Relaxed structures: Fm-3m Al(100) on Fm-3m KBr(100)

13 cells of Al(100) on 5 of KBr(100), with [05-1] along [01-3]; the film is strained by +2.1% and +2.1% in the plane and −2.0% along its normal. The learned potential PET-MAD placed the film on the substrate, for up to three pairs of terminations. DFT then relaxed up to 6 Å on each side of the interface, with the rest of the substrate held and the rest of the film rigid, and the same atoms of each slab alone.

The interface (Al78Br30K30), relaxed in r2SCAN+rVV10:
138
Lattice="4.6282 9.2563 0 -9.2563 4.6282 0 0 0 43.2" pbc="T T F"
K -2.313 2.314 6.734
Br -4.628 4.626 6.718
Br 0 4.626 6.718
K -6.941 6.942 6.734
K -2.313 6.942 6.734
K 2.315 6.942 6.734
Br -4.628 9.254 6.718
Br 0 9.254 6.718
Br 4.628 9.254 6.718
K -2.313 11.57 6.734
Br -2.319 2.313 9.999
K -9.245 4.636 9.988
K -4.617 4.636 9.988
K 0.012 4.636 9.988
Br -6.947 6.941 9.999
Br -2.319 6.941 9.999
Br 2.31 6.941 9.999
K -4.617 9.264 9.988
K 0.012 9.264 9.988
Br -2.319 11.569 9.999
Br 0 0 13.269
K -2.314 2.314 13.269
Br -4.628 4.628 13.269
Br 0 4.628 13.269
K -6.942 6.942 13.269
K -2.314 6.942 13.269
K 2.314 6.942 13.269
Br -4.628 9.256 13.269
Br 0 9.256 13.269
K -2.314 11.57 13.269
K 0 0 16.542
Br -2.314 2.314 16.542
K -4.628 4.628 16.542
K 0 4.628 16.542
Br -6.942 6.942 16.542
Br -2.314 6.942 16.542
Br 2.314 6.942 16.542
K -4.628 9.256 16.542
K 0 9.256 16.542
Br -2.314 11.57 16.542
Br -0.012 0.019 19.807
Br -4.62 4.624 19.805
Br -0.013 4.625 19.805
K -6.937 6.949 19.79
K 2.313 6.942 19.789
K -2.316 6.957 19.79
Br -4.63 9.263 19.803
Br 0.01 9.273 19.806
K -2.323 11.577 19.789
K -2.316 2.321 19.856
K -4.669 4.661 23.05
K 0.022 4.679 23.049
Br -2.326 6.932 23.017
Br -6.964 6.963 23.018
Br 2.324 6.972 23.015
Br -2.295 11.569 23.014
K -9.218 4.613 23.055
K -0.024 9.226 23.05
K -4.63 9.268 23.08
Br -2.317 2.327 23.313
Al -2.34 2.366 26.477
Al -6.253 3.45 26.596
Al 0.156 3.799 26.637
Al -3.771 4.86 26.636
Al -7.684 5.913 26.593
Al -1.256 6.279 26.591
Al -5.178 7.354 26.613
Al 1.208 7.711 26.594
Al -2.699 8.782 26.613
Al 3.722 9.126 26.637
Al -6.607 9.833 26.611
Al -0.207 10.191 26.636
Al -4.127 11.263 26.612
Al -0.388 1.833 28.559
Al -4.29 2.9 28.56
Al -1.806 4.317 28.559
Al -5.723 5.389 28.576
Al 0.683 5.75 28.576
Al -3.222 6.816 28.569
Al 3.173 7.172 28.569
Al -7.145 7.878 28.569
Al -0.733 8.239 28.576
Al -4.653 9.308 28.583
Al 1.756 9.672 28.559
Al -2.161 10.739 28.569
Al -3.584 13.229 28.578
Al -2.339 2.367 30.506
Al -6.247 3.434 30.514
Al 0.154 3.792 30.514
Al -3.764 4.859 30.514
Al -7.686 5.928 30.514
Al -1.272 6.275 30.514
Al -5.184 7.348 30.515
Al 1.222 7.714 30.514
Al -2.692 8.777 30.515
Al 3.715 9.13 30.514
Al -6.614 9.841 30.515
Al -0.203 10.197 30.514
Al -4.12 11.269 30.515
Al -0.38 1.833 32.454
Al -4.297 2.901 32.454
Al -1.804 4.325 32.454
Al -5.721 5.393 32.454
Al 0.688 5.749 32.454
Al -3.228 6.817 32.454
Al 3.18 7.173 32.454
Al -7.145 7.885 32.454
Al -0.736 8.241 32.454
Al -4.653 9.309 32.454
Al 1.756 9.665 32.454
Al -2.161 10.733 32.454
Al -3.585 13.225 32.454
Al -2.339 2.366 34.434
Al -6.255 3.434 34.434
Al 0.153 3.79 34.434
Al -3.763 4.858 34.434
Al -7.679 5.926 34.434
Al -1.271 6.282 34.434
Al -5.187 7.35 34.434
Al 1.221 7.706 34.434
Al -2.695 8.774 34.434
Al 3.713 9.13 34.434
Al -6.611 9.842 34.434
Al -0.203 10.198 34.434
Al -4.119 11.266 34.434
Al -0.381 1.831 36.431
Al -4.297 2.899 36.431
Al -1.805 4.323 36.431
Al -5.721 5.391 36.431
Al 0.687 5.747 36.431
Al -3.229 6.815 36.431
Al 3.179 7.171 36.431
Al -7.146 7.883 36.431
Al -0.737 8.239 36.431
Al -4.653 9.307 36.431
Al 1.755 9.663 36.431
Al -2.161 10.731 36.431
Al -3.585 13.223 36.431

The strained slab of Fm-3m Al(100) alone (Al78), relaxed in r2SCAN+rVV10:
78
Lattice="4.6282 9.2563 0 -9.2563 4.6282 0 0 0 23.04" pbc="T T F"
Al -2.338 2.369 6.607
Al -6.253 3.437 6.607
Al 0.154 3.793 6.607
Al -3.762 4.861 6.607
Al -7.678 5.929 6.607
Al -1.27 6.286 6.607
Al -5.186 7.354 6.607
Al 1.223 7.71 6.607
Al -2.693 8.778 6.607
Al 3.715 9.134 6.607
Al -6.609 9.846 6.607
Al -0.201 10.202 6.607
Al -4.117 11.27 6.607
Al -0.379 1.836 8.588
Al -4.295 2.904 8.588
Al -1.803 4.328 8.588
Al -5.72 5.396 8.588
Al 0.689 5.752 8.588
Al -3.227 6.82 8.588
Al 3.181 7.176 8.588
Al -7.144 7.888 8.588
Al -0.735 8.244 8.588
Al -4.651 9.312 8.588
Al 1.757 9.668 8.588
Al -2.159 10.736 8.588
Al -3.583 13.228 8.588
Al -2.337 2.371 10.557
Al -6.253 3.438 10.557
Al 0.155 3.795 10.557
Al -3.761 4.863 10.557
Al -7.677 5.931 10.557
Al -1.269 6.287 10.557
Al -5.185 7.354 10.557
Al 1.223 7.71 10.557
Al -2.693 8.778 10.557
Al 3.715 9.135 10.557
Al -6.609 9.847 10.557
Al -0.201 10.203 10.557
Al -4.117 11.271 10.557
Al -0.379 1.837 12.513
Al -4.295 2.905 12.513
Al -1.803 4.329 12.513
Al -5.719 5.397 12.513
Al 0.689 5.753 12.513
Al -3.227 6.821 12.513
Al 3.181 7.177 12.513
Al -7.143 7.889 12.513
Al -0.735 8.245 12.513
Al -4.651 9.313 12.513
Al 1.757 9.669 12.513
Al -2.159 10.737 12.513
Al -3.583 13.229 12.513
Al -2.338 2.37 14.492
Al -6.254 3.438 14.492
Al 0.154 3.794 14.492
Al -3.762 4.862 14.492
Al -7.678 5.93 14.492
Al -1.27 6.286 14.492
Al -5.186 7.354 14.492
Al 1.222 7.71 14.492
Al -2.694 8.778 14.492
Al 3.714 9.134 14.492
Al -6.61 9.846 14.492
Al -0.202 10.202 14.492
Al -4.118 11.27 14.492
Al -0.38 1.835 16.49
Al -4.296 2.903 16.49
Al -1.804 4.327 16.49
Al -5.72 5.395 16.49
Al 0.688 5.751 16.49
Al -3.228 6.819 16.49
Al 3.18 7.175 16.49
Al -7.144 7.887 16.49
Al -0.736 8.243 16.49
Al -4.652 9.311 16.49
Al 1.756 9.667 16.49
Al -2.16 10.735 16.49
Al -3.584 13.227 16.49
